Relaxed structures: C2/m SrBi2O4(100) on P3221 SiO2(10-11)

4 cells of SrBi2O4(100) on 3 of SiO2(10-11), with [011] along [2-1-1-3]; the film is strained by −1.3% and −3.2% in the plane and +1.8% along its normal. The learned potential PET-MAD placed the film on the substrate, for up to three pairs of terminations. DFT then relaxed up to 6 Å on each side of the interface, with the rest of the substrate held and the rest of the film rigid, and the same atoms of each slab alone.

The interface (32 Bi, 172 O, 54 Si and 16 Sr atoms), relaxed in r2SCAN+rVV10:
274
Lattice="2.437 6.8404 0 -12.185 6.8404 0 0 0 50.4" pbc="T T F"
O -8.968 6.982 6.584
O -4.094 6.982 6.584
O 0.78 6.982 6.584
O -6.568 5.485 6.731
O -1.694 5.485 6.731
O -9.005 12.325 6.731
Si -7.606 6.693 7.195
Si -2.732 6.693 7.195
Si 2.142 6.693 7.195
O -3.172 3.316 7.316
O -10.483 10.157 7.316
O -5.609 10.157 7.316
Si -6.869 4.304 7.774
Si -1.995 4.304 7.774
Si -9.306 11.144 7.774
O -11.675 7.887 7.929
O -6.801 7.887 7.929
O -1.927 7.887 7.929
Si -4.204 2.579 8.322
Si 0.67 2.579 8.322
O -5.615 3.442 8.339
O -0.741 3.442 8.339
Si -6.641 9.419 8.322
O -8.052 10.282 8.339
O -7.765 5.482 8.773
O -2.891 5.482 8.773
O -10.202 12.323 8.773
O -3.419 2.608 9.771
O -10.73 9.449 9.771
O -5.856 9.449 9.771
O -8.772 7.538 10.142
O -3.898 7.538 10.142
O 0.976 7.538 10.142
Si -8.576 5.924 10.163
Si -3.702 5.924 10.163
Si 1.172 5.924 10.163
O -5.158 5.261 10.364
O -0.284 5.261 10.364
O -7.595 12.101 10.364
Si -2.355 1.904 10.781
Si -9.666 8.745 10.781
Si -4.792 8.745 10.781
O -7.618 5.372 11.339
O -2.744 5.372 11.339
O -10.055 12.213 11.339
O -1.33 3.045 11.36
O -8.641 9.886 11.36
O -3.767 9.886 11.36
Si -6.179 4.657 11.487
Si -1.305 4.657 11.487
Si -8.616 11.497 11.487
O -10.51 8.105 11.997
O -5.636 8.105 11.997
O -0.762 8.105 11.997
O -5.636 5.041 12.955
O -0.762 5.041 12.955
O -8.073 11.881 12.955
Si -11.053 8.488 13.465
Si -6.179 8.488 13.465
Si -1.305 8.488 13.465
O -3.767 3.26 13.592
O 1.107 3.26 13.592
O -6.204 10.1 13.592
O -0.345 1.033 13.66
O -7.656 7.874 13.66
O -2.782 7.874 13.66
Si -4.701 4.455 14.137
Si 0.173 4.455 14.137
Si -7.138 11.295 14.137
O -10.093 7.877 14.613
O -5.219 7.877 14.613
O -0.345 7.877 14.613
O -8.641 5.65 14.682
O -3.767 5.65 14.682
O 1.107 5.65 14.682
Si -8.616 7.262 14.808
Si -3.742 7.262 14.808
Si 1.132 7.262 14.808
O -5.636 3.869 15.318
O -0.762 3.869 15.318
O -8.073 10.709 15.318
O -0.762 0.805 16.277
O -8.073 7.645 16.277
O -3.199 7.645 16.277
Si -6.179 4.253 16.787
Si -1.305 4.253 16.787
Si -8.616 11.093 16.787
O -6.204 5.864 16.913
O -1.33 5.864 16.913
O -8.641 12.705 16.913
O -2.782 3.638 16.982
O -10.093 10.478 16.982
O -5.219 10.478 16.982
Si -12.012 7.059 17.458
Si -7.138 7.059 17.458
Si -2.264 7.059 17.458
O -5.219 3.641 17.935
O -0.345 3.641 17.935
O -7.656 10.481 17.935
O -11.078 8.255 18.003
O -6.204 8.255 18.003
O -1.33 8.255 18.003
Si -3.742 3.026 18.13
Si -11.053 9.866 18.13
Si -6.179 9.866 18.13
O -8.073 6.474 18.64
O -3.199 6.474 18.64
O 1.675 6.474 18.64
O -3.199 3.41 19.598
O -10.51 10.25 19.598
O -5.636 10.25 19.598
O -1.124 1.76 19.979
Si -8.617 6.941 20.092
Si -3.737 6.929 20.09
Si 1.206 6.984 20.087
O -3.759 8.54 20.228
O -8.607 8.55 20.241
O -5.213 6.31 20.281
O -10.106 6.392 20.321
O -0.309 6.561 20.412
Si -2.046 2.905 20.646
Si -4.692 9.731 20.792
Si -9.528 9.763 20.777
O -1.162 4.195 20.976
O -7.67 6.32 21.236
O -2.751 6.377 21.238
O -8.582 10.979 21.224
O -6.216 4.112 21.322
O 2.125 6.378 21.269
Si -6.197 5.724 21.421
Si -1.279 5.741 21.413
Si -8.589 12.573 21.479
O -5.632 9.176 21.983
O -10.441 9.314 22.039
O -2.471 2.182 22.073
O -3.649 4.495 22.851
O -5.661 6.218 22.877
O -0.906 5.824 22.968
O -10.514 6.025 22.967
Si -6.157 9.66 23.432
Si -1.726 1.914 23.513
Si -10.941 9.827 23.486
O -2.807 9.065 23.553
O -6.037 11.259 23.553
O -0.33 2.68 23.661
O 1.374 4.594 23.67
Si -4.439 5.656 23.746
O -7.695 9.25 23.667
Si -4.114 3.312 23.902
O 1.011 7.23 23.904
Si -9.458 5.593 24.141
Si 0.28 5.765 24.075
O -8.451 6.86 24.293
O -3.678 6.822 24.528
O -2.814 2.581 24.559
O -5.265 8.927 24.573
O -10.089 9.02 24.623
Si -8.562 8.391 24.734
Si -3.728 8.447 24.775
O -4.853 4.485 24.852
O -7.687 12.083 25.531
O -0.232 5.599 25.568
O -3.199 8.84 26.223
O -8.066 8.545 26.268
Bi -8.966 10.685 26.9
Bi -6.438 6.903 27.123
Bi 0.717 7.084 27.171
Bi -3.917 3.805 27.286
O -5.769 4.768 27.769
O 1.596 5.145 27.789
Bi -0.151 3.825 27.901
O -8.188 6.071 27.89
Bi -2.625 7.082 27.865
O -1.066 8.582 27.869
Bi -5.555 10.767 27.872
Bi -10.545 7.253 27.992
O -10.454 9.361 28.007
O -0.763 6.042 28.29
O -7.768 10.861 28.658
O -0.467 0.78 28.933
O -5.951 7.732 28.943
O -3.334 4.306 29.217
O -2.751 7.481 29.843
O -5.083 10.72 29.843
O -0.131 3.886 29.921
O -9.899 7.295 29.901
Sr -5.527 5.291 30.309
Sr -7.945 8.707 30.278
Sr -3.137 1.974 30.396
Sr 1.753 5.37 30.384
Sr -9.264 5.207 31.02
Sr -1.956 5.284 30.98
Sr -4.507 8.635 31.023
Sr 0.49 1.825 31.054
O -9.688 10.088 31.548
O -4.939 3.197 31.576
O -7.308 6.635 31.563
O 0.019 6.683 31.555
O -1.619 2.922 32.166
O -4.057 6.342 32.166
O -6.494 9.762 32.166
O -8.931 13.182 32.166
Bi -4.8 3.296 33.582
Bi -7.237 6.717 33.582
Bi 0.074 6.717 33.582
Bi -9.674 10.137 33.582
O -9.012 5.442 33.749
O -1.701 5.442 33.749
O -11.45 8.863 33.749
O -4.138 8.863 33.749
O -6.611 4.58 33.823
O 0.7 4.58 33.823
O -9.048 8 33.823
O -1.737 8 33.823
Bi -1.039 3.334 34.09
Bi -10.787 6.754 34.09
Bi -3.476 6.754 34.09
Bi -5.913 10.174 34.09
Bi -5.792 5.154 37.006
Bi 1.52 5.154 37.006
Bi -8.229 8.575 37.006
Bi -0.917 8.575 37.006
O -5.131 3.045 37.346
O -0.222 3.906 37.27
O -7.568 6.466 37.346
O -0.257 6.466 37.346
O -9.97 7.327 37.27
O -2.659 7.327 37.27
O -10.005 9.886 37.346
O -5.096 10.747 37.27
Bi 0.409 1.77 37.513
Bi -2.029 5.19 37.513
Bi -4.465 8.61 37.513
Bi -6.902 12.03 37.513
O -2.772 2.144 38.928
O -5.209 5.564 38.928
O -7.646 8.984 38.928
O -10.083 12.405 38.928
O 0.514 1.859 39.527
O -9.234 5.279 39.527
O -1.923 5.279 39.527
O -4.36 8.7 39.527
Sr -4.831 3.248 40.099
Sr -7.268 6.668 40.099
Sr 0.043 6.668 40.099
Sr -9.705 10.089 40.099
Sr -1.315 3.142 40.739
Sr -11.064 6.562 40.739
Sr -3.752 6.562 40.739
Sr -6.189 9.982 40.739
O -6.656 4.53 41.298
O 0.655 4.53 41.298
O -9.093 7.95 41.298
O -1.782 7.95 41.298
O -0.956 0.82 41.925
O -3.393 4.24 41.925
O -5.83 7.66 41.925
O -8.267 11.081 41.925
Bi -6.549 4.615 43.31
Bi 0.762 4.615 43.31
Bi -8.986 8.035 43.31
Bi -1.675 8.035 43.31
O -1.016 3.35 43.46
O -8.365 5.898 43.502
O -1.054 5.898 43.502
O -10.764 6.771 43.46
O -3.453 6.77 43.46
O -10.802 9.318 43.502
O -3.491 9.318 43.502
O -5.889 10.191 43.46
Bi -0.346 1.252 43.823
Bi -2.783 4.672 43.823
Bi -5.22 8.092 43.823
Bi -7.657 11.512 43.823

The strained slab of C2/m SrBi2O4(100) alone (32 Bi, 64 O and 16 Sr atoms), relaxed in r2SCAN+rVV10:
112
Lattice="2.437 6.8404 0 -12.185 6.8404 0 0 0 30.24" pbc="T T F"
Bi -4.052 3.79 6.827
Bi -6.49 7.21 6.828
Bi 0.822 7.21 6.827
Bi -8.926 10.631 6.827
O -5.803 5.123 7.227
O 1.508 5.123 7.227
O -8.211 5.988 7.168
O -0.899 5.988 7.169
O -8.239 8.544 7.227
O -0.928 8.544 7.227
O -10.647 9.409 7.169
O -3.336 9.409 7.169
Bi -0.278 3.854 7.389
Bi -10.026 7.274 7.389
Bi -2.715 7.274 7.389
Bi -5.152 10.694 7.389
O -0.96 0.835 8.705
O -3.397 4.255 8.705
O -5.834 7.675 8.705
O -8.271 11.095 8.705
O -0.153 3.955 9.393
O -9.901 7.375 9.393
O -2.59 7.375 9.393
O -5.027 10.795 9.393
Sr -3.051 1.927 9.918
Sr -5.488 5.347 9.918
Sr 1.823 5.347 9.918
Sr -7.925 8.767 9.918
Sr 0.463 1.819 10.58
Sr -9.285 5.24 10.58
Sr -1.974 5.24 10.58
Sr -4.411 8.66 10.58
O -4.875 3.213 11.141
O -7.312 6.633 11.141
O -0.001 6.633 11.141
O -9.749 10.053 11.141
O -1.601 2.925 11.737
O -4.038 6.345 11.737
O -6.475 9.765 11.737
O -8.912 13.186 11.737
Bi -4.782 3.3 13.153
Bi -7.218 6.72 13.153
Bi 0.092 6.72 13.153
Bi -9.655 10.14 13.153
O -8.994 5.446 13.32
O -1.683 5.446 13.32
O -11.431 8.866 13.32
O -4.12 8.866 13.32
O -6.592 4.583 13.395
O 0.719 4.583 13.395
O -9.029 8.003 13.395
O -1.718 8.003 13.395
Bi -1.02 3.337 13.661
Bi -10.768 6.757 13.661
Bi -3.457 6.757 13.661
Bi -5.894 10.177 13.661
Bi -5.773 5.157 16.577
Bi 1.538 5.157 16.577
Bi -8.21 8.578 16.577
Bi -0.899 8.578 16.577
O -0.203 3.909 16.841
O -9.951 7.33 16.841
O -2.64 7.33 16.841
O -5.077 10.75 16.841
O -5.112 3.048 16.918
O -7.55 6.469 16.918
O -0.238 6.469 16.918
O -9.986 9.889 16.918
Bi 0.427 1.773 17.084
Bi -2.01 5.193 17.084
Bi -4.447 8.613 17.084
Bi -6.884 12.034 17.084
O -2.753 2.147 18.499
O -5.19 5.567 18.499
O -7.627 8.987 18.499
O -10.064 12.408 18.499
O 0.533 1.862 19.098
O -9.216 5.282 19.098
O -1.904 5.282 19.098
O -4.341 8.703 19.098
Sr -4.812 3.251 19.67
Sr -7.249 6.672 19.67
Sr 0.062 6.672 19.67
Sr -9.686 10.092 19.67
Sr -1.297 3.145 20.31
Sr -11.045 6.565 20.31
Sr -3.734 6.565 20.31
Sr -6.171 9.985 20.31
O -6.637 4.533 20.869
O 0.674 4.533 20.869
O -9.074 7.954 20.869
O -1.763 7.954 20.869
O -0.938 0.823 21.496
O -3.375 4.243 21.496
O -5.812 7.663 21.496
O -8.249 11.084 21.496
Bi -6.53 4.618 22.882
Bi 0.781 4.618 22.882
Bi -8.967 8.038 22.882
Bi -1.656 8.038 22.882
O -0.997 3.353 23.031
O -10.745 6.774 23.031
O -3.434 6.774 23.031
O -5.871 10.194 23.031
O -8.346 5.901 23.073
O -1.035 5.901 23.073
O -10.783 9.321 23.073
O -3.472 9.322 23.073
Bi -0.328 1.255 23.395
Bi -2.765 4.675 23.395
Bi -5.202 8.095 23.395
Bi -7.639 11.515 23.395

The interface (32 Bi, 172 O, 54 Si and 16 Sr atoms), relaxed in r2SCAN+rVV10:
274
Lattice="2.437 6.8404 0 -12.185 6.8404 0 0 0 53.76" pbc="T T F"
O -0.618 2.595 7.332
O -7.929 9.435 7.332
O -3.055 9.435 7.332
Si -1.241 3.105 8.625
Si -8.552 9.945 8.625
Si -3.678 9.945 8.625
O -6.097 4.836 8.824
O -1.223 4.836 8.824
O -8.534 11.677 8.824
O -2.802 2.795 9.012
O -10.113 9.635 9.012
O -5.239 9.635 9.012
Si -6.719 5.871 9.787
Si -1.845 5.871 9.787
Si -9.156 12.712 9.787
O -11.034 7.322 9.883
O -6.16 7.322 9.883
O -1.286 7.322 9.883
O -0.416 2.668 10.02
O -7.727 9.509 10.02
O -2.853 9.509 10.02
Si -3.779 2.146 10.074
Si -11.091 8.986 10.074
Si -6.216 8.986 10.074
O -8.015 5.514 10.629
O -3.141 5.514 10.629
O 1.733 5.514 10.629
O -3.243 2.411 11.581
O -10.554 9.251 11.581
O -5.68 9.251 11.581
Si -8.625 5.906 12.103
Si -3.751 5.906 12.103
Si 1.123 5.906 12.103
O -5.261 5.304 12.198
O -0.387 5.304 12.198
O -8.641 7.499 12.206
O -3.767 7.499 12.206
O 1.107 7.499 12.206
O -7.698 12.145 12.198
Si -2.279 1.862 12.733
Si -9.59 8.702 12.733
Si -4.716 8.702 12.733
O -7.673 5.252 13.219
O -2.799 5.252 13.219
O -10.11 12.092 13.219
O -1.33 3.045 13.278
O -8.641 9.886 13.278
O -3.767 9.886 13.278
Si -6.179 4.657 13.405
Si -1.305 4.657 13.405
Si -8.616 11.497 13.405
O -10.51 8.105 13.914
O -5.636 8.105 13.914
O -0.762 8.105 13.914
O -5.636 5.041 14.873
O -0.762 5.041 14.873
O -8.073 11.881 14.873
Si -11.053 8.488 15.383
Si -6.179 8.488 15.383
Si -1.305 8.488 15.383
O -3.767 3.26 15.509
O 1.107 3.26 15.509
O -6.204 10.1 15.509
O -0.345 1.033 15.578
O -7.656 7.874 15.578
O -2.782 7.874 15.578
Si -4.701 4.455 16.054
Si 0.173 4.455 16.054
Si -7.138 11.295 16.054
O -10.093 7.877 16.531
O -5.219 7.877 16.531
O -0.345 7.877 16.531
O -8.641 5.65 16.599
O -3.767 5.65 16.599
O 1.107 5.65 16.599
Si -8.616 7.262 16.726
Si -3.742 7.262 16.726
Si 1.132 7.262 16.726
O -5.636 3.869 17.236
O -0.762 3.869 17.236
O -8.073 10.709 17.236
O -0.762 0.805 18.194
O -8.073 7.645 18.194
O -3.199 7.645 18.194
Si -6.179 4.253 18.704
Si -1.305 4.253 18.704
Si -8.616 11.093 18.704
O -6.204 5.864 18.831
O -1.33 5.864 18.831
O -8.641 12.705 18.831
O -2.782 3.638 18.899
O -10.093 10.478 18.899
O -5.219 10.478 18.899
Si -12.012 7.059 19.376
Si -7.138 7.059 19.376
Si -2.264 7.059 19.376
O -5.219 3.641 19.853
O -0.345 3.641 19.853
O -11.078 8.255 19.921
O -6.204 8.255 19.921
O -1.33 8.255 19.921
O -7.656 10.481 19.853
Si -3.742 3.026 20.048
Si -11.053 9.866 20.048
Si -6.179 9.866 20.048
O -8.073 6.474 20.558
O -3.199 6.474 20.558
O 1.675 6.474 20.558
O -3.199 3.41 21.516
O -10.51 10.25 21.516
O -5.636 10.25 21.516
O -5.357 6.281 22.014
Si -3.835 6.847 21.976
Si -8.706 6.91 21.957
Si 1.109 6.894 22.022
O -1.327 1.658 22.131
O -10.155 6.263 22.054
O -0.418 6.354 22.207
O -3.816 8.429 22.208
O -8.627 8.486 22.17
Si -2.243 2.854 22.711
Si -9.583 9.704 22.724
Si -4.735 9.663 22.714
O -6.176 4.03 23.096
O -1.28 4.078 23.11
O -8.593 10.902 23.14
O 2.084 6.268 23.152
Si -6.155 5.607 23.252
O -7.771 6.207 23.268
O -2.973 6.155 23.288
Si -8.628 12.497 23.279
Si -1.203 5.641 23.435
O -3.17 2.38 23.927
O -10.466 9.135 23.907
O -5.68 9.224 23.922
O -5.352 6.035 24.562
O -10.207 6.076 24.589
Si -8.65 6.034 24.946
Si -3.763 5.98 24.942
O -0.828 6.094 24.871
O -8.067 4.603 25.302
Si -3.528 2.922 25.439
O 1.101 4.384 25.391
O -3.267 4.544 25.354
Si -11.011 9.621 25.402
Si -6.011 9.841 25.417
O -0.255 2.062 25.537
O -2.66 9.606 25.709
O -7.563 9.729 25.745
O -8.119 7.243 25.754
O -3.412 7.191 25.834
Si 0.051 5.416 26.343
O -2.635 2.215 26.537
O 1.092 6.725 26.491
O -9.962 9.006 26.458
O -5.079 9.117 26.467
Si -1.183 1.458 26.746
Si -8.402 8.635 26.68
Si -3.53 8.609 26.702
O -7.906 8.44 28.124
O -0.528 1.847 28.155
O -3.156 8.484 28.183
Bi -5.713 8.405 29.803
Bi -3.216 4.968 29.854
Bi -8.039 11.788 29.902
Bi -1.141 1.337 30.094
O -4.976 6.289 30.08
O -0.337 6.961 30.075
O 2.243 6.326 30.177
O -2.523 2.824 30.333
O -9.767 10.628 30.251
Bi 0.5 4.861 30.401
O -4.893 3.788 30.463
Bi -6.734 5.078 30.47
Bi -9.12 8.462 30.505
O -7.32 9.83 30.534
Bi -2.261 8.471 30.635
O -7.254 7.247 30.764
O -0.047 2.056 31.636
O -4.581 8.8 31.563
O -2.603 5.49 31.744
O -7.487 12.407 31.775
O 0.677 5.157 32.401
O -6.624 5.095 32.48
O -9.105 8.666 32.539
O -1.689 8.607 32.602
Sr -2.262 3.201 33.009
Sr -4.668 6.547 32.959
Sr -7.122 10.022 33.039
Sr -9.507 13.362 33.005
Sr -8.406 6.512 33.587
Sr -1.123 6.471 33.642
Sr -10.899 9.876 33.67
Sr -3.561 9.865 33.686
O -1.556 1.03 34.201
O -4.04 4.463 34.218
O -6.43 7.887 34.2
O -8.935 11.278 34.218
O -0.763 4.154 34.81
O -10.511 7.574 34.81
O -3.199 7.574 34.81
O -5.636 10.994 34.81
Bi -1.506 1.108 36.226
Bi -3.943 4.528 36.226
Bi -6.38 7.948 36.226
Bi -8.817 11.368 36.226
O -5.718 3.254 36.393
O -8.155 6.674 36.393
O -0.844 6.674 36.393
O -10.592 10.094 36.393
O -3.317 2.391 36.467
O -5.753 5.812 36.467
O 1.558 5.812 36.467
O -8.191 9.232 36.467
Bi -7.493 4.566 36.734
Bi -0.182 4.566 36.734
Bi -9.93 7.986 36.734
Bi -2.619 7.986 36.734
Bi -2.497 2.966 39.65
Bi -4.934 6.386 39.65
Bi -7.371 9.806 39.65
Bi -9.808 13.226 39.65
O -6.676 5.138 39.914
O 0.635 5.138 39.914
O -9.113 8.558 39.914
O -1.802 8.558 39.914
O -4.274 4.277 39.99
O -6.711 7.697 39.99
O 0.6 7.697 39.99
O -9.148 11.117 39.99
Bi -8.482 6.422 40.157
Bi -1.171 6.422 40.157
Bi -10.919 9.842 40.157
Bi -3.608 9.842 40.157
O -1.915 3.375 41.572
O -11.663 6.796 41.572
O -4.352 6.796 41.572
O -6.789 10.216 41.572
O -8.377 6.511 42.171
O -1.066 6.511 42.171
O -10.814 9.931 42.171
O -3.503 9.931 42.171
Sr -1.537 1.06 42.743
Sr -3.974 4.48 42.743
Sr -6.411 7.9 42.743
Sr -8.848 11.32 42.743
Sr -7.769 4.373 43.383
Sr -0.458 4.373 43.383
Sr -10.206 7.794 43.383
Sr -2.895 7.794 43.383
O -3.362 2.342 43.942
O -5.799 5.762 43.942
O 1.512 5.762 43.942
O -8.236 9.182 43.942
O -0.099 2.052 44.569
O -2.536 5.472 44.569
O -4.973 8.892 44.569
O -7.41 12.312 44.569
Bi -3.255 2.426 45.954
Bi -5.692 5.846 45.954
Bi 1.619 5.846 45.954
Bi -8.129 9.267 45.954
O -5.071 3.71 46.146
O -7.469 4.582 46.104
O -0.158 4.582 46.104
O -7.508 7.13 46.146
O -0.197 7.13 46.146
O -9.906 8.002 46.104
O -2.595 8.002 46.104
O -9.945 10.55 46.146
Bi 0.511 2.483 46.467
Bi -9.237 5.904 46.467
Bi -1.926 5.904 46.467
Bi -4.363 9.324 46.467

The slab of P3221 SiO2(10-11) alone (108 O and 54 Si atoms), relaxed in r2SCAN+rVV10:
162
Lattice="2.437 6.8404 0 -12.185 6.8404 0 0 0 34.56" pbc="T T F"
O -0.618 2.595 6.835
O -7.929 9.435 6.835
O -3.055 9.435 6.835
Si -1.241 3.105 8.129
Si -8.552 9.945 8.129
Si -3.678 9.945 8.129
O -6.097 4.836 8.328
O -1.223 4.836 8.328
O -8.534 11.677 8.328
O -2.802 2.795 8.516
O -10.113 9.635 8.516
O -5.239 9.635 8.516
Si -6.719 5.871 9.291
Si -1.845 5.871 9.291
Si -9.156 12.712 9.291
O -11.034 7.322 9.386
O -6.16 7.322 9.386
O -1.286 7.322 9.386
O -0.416 2.668 9.524
O -7.727 9.509 9.524
O -2.853 9.509 9.524
Si -3.779 2.146 9.578
Si -11.091 8.986 9.578
Si -6.216 8.986 9.578
O -8.015 5.514 10.133
O -3.141 5.514 10.133
O 1.733 5.514 10.133
O -3.243 2.411 11.085
O -10.554 9.251 11.085
O -5.68 9.251 11.085
Si -8.625 5.906 11.607
Si -3.751 5.906 11.607
Si 1.123 5.906 11.607
O -5.261 5.304 11.702
O -0.387 5.304 11.702
O -8.641 7.499 11.71
O -3.767 7.499 11.71
O 1.107 7.499 11.71
O -7.698 12.145 11.702
Si -2.279 1.862 12.236
Si -9.59 8.702 12.236
Si -4.716 8.702 12.236
O -7.673 5.252 12.723
O -2.799 5.252 12.723
O -10.11 12.092 12.723
O -1.33 3.045 12.781
O -8.641 9.886 12.781
O -3.767 9.886 12.781
Si -6.179 4.657 12.908
Si -1.305 4.657 12.908
Si -8.616 11.497 12.908
O -10.51 8.105 13.418
O -5.636 8.105 13.418
O -0.762 8.105 13.418
O -5.636 5.041 14.377
O -0.762 5.041 14.377
O -8.073 11.881 14.377
Si -11.053 8.488 14.886
Si -6.179 8.488 14.886
Si -1.305 8.488 14.886
O -3.767 3.26 15.013
O 1.107 3.26 15.013
O -6.204 10.1 15.013
O -0.345 1.033 15.081
O -7.656 7.874 15.081
O -2.782 7.874 15.081
Si -4.701 4.455 15.558
Si 0.173 4.455 15.558
Si -7.138 11.295 15.558
O -10.093 7.877 16.035
O -5.219 7.877 16.035
O -0.345 7.877 16.035
O -8.641 5.65 16.103
O -3.767 5.65 16.103
O 1.107 5.65 16.103
Si -8.616 7.262 16.23
Si -3.742 7.262 16.23
Si 1.132 7.262 16.23
O -5.636 3.869 16.74
O -0.762 3.869 16.74
O -8.073 10.709 16.74
O -0.762 0.805 17.698
O -8.073 7.645 17.698
O -3.199 7.645 17.698
Si -6.179 4.253 18.208
Si -1.305 4.253 18.208
Si -8.616 11.093 18.208
O -6.204 5.864 18.335
O -1.33 5.864 18.335
O -8.641 12.705 18.335
O -2.782 3.638 18.403
O -10.093 10.478 18.403
O -5.219 10.478 18.403
Si -12.012 7.059 18.88
Si -7.138 7.059 18.88
Si -2.264 7.059 18.88
O -5.219 3.641 19.356
O -0.345 3.641 19.356
O -11.078 8.255 19.425
O -6.204 8.255 19.425
O -1.33 8.255 19.425
O -7.656 10.481 19.356
Si -3.742 3.026 19.551
Si -11.053 9.866 19.551
Si -6.179 9.866 19.551
O -8.073 6.474 20.061
O -3.199 6.474 20.061
O 1.675 6.474 20.061
O -3.199 3.41 21.02
O -10.51 10.25 21.02
O -5.636 10.25 21.02
Si -8.687 6.884 21.489
Si -3.808 6.89 21.49
Si 1.063 6.886 21.49
O -1.361 1.638 21.602
O -10.203 6.33 21.636
O -5.329 6.347 21.649
O -0.453 6.332 21.642
O -8.671 8.477 21.598
O -3.786 8.484 21.596
Si -2.281 2.823 22.231
Si -9.59 9.662 22.227
Si -4.709 9.666 22.224
O -6.161 4.054 22.644
O -8.603 10.888 22.65
O -1.294 4.05 22.653
O -7.805 6.146 22.695
O 1.948 6.148 22.691
O -2.927 6.15 22.69
Si -6.25 5.639 22.76
Si -1.377 5.635 22.758
Si -8.687 12.473 22.755
O -3.164 2.345 23.441
O -10.476 9.18 23.434
O -5.588 9.179 23.434
O -0.437 1.672 24.248
O -10.481 6.04 24.222
O -5.619 6.041 24.234
O -0.74 6.043 24.228
O -7.74 8.516 24.237
O -2.868 8.506 24.255
Si -3.973 2.459 24.943
Si -11.284 9.299 24.935
Si -6.405 9.302 24.93
O -3.835 4.155 24.995
O 1.048 4.155 24.988
Si -9.155 5.621 24.98
Si -4.304 5.617 25.008
Si 0.578 5.618 24.997
O -6.25 10.997 24.981
Si -1.198 1.502 25.688
Si -8.506 8.343 25.674
Si -3.636 8.338 25.691
O -2.742 1.82 25.821
O -10.052 8.65 25.806
O -5.183 8.648 25.811
O -8.456 6.663 25.913
O -3.597 6.658 25.936
O 1.277 6.662 25.928
O -0.129 2.418 26.434
O -7.444 9.268 26.422
O -2.574 9.259 26.44
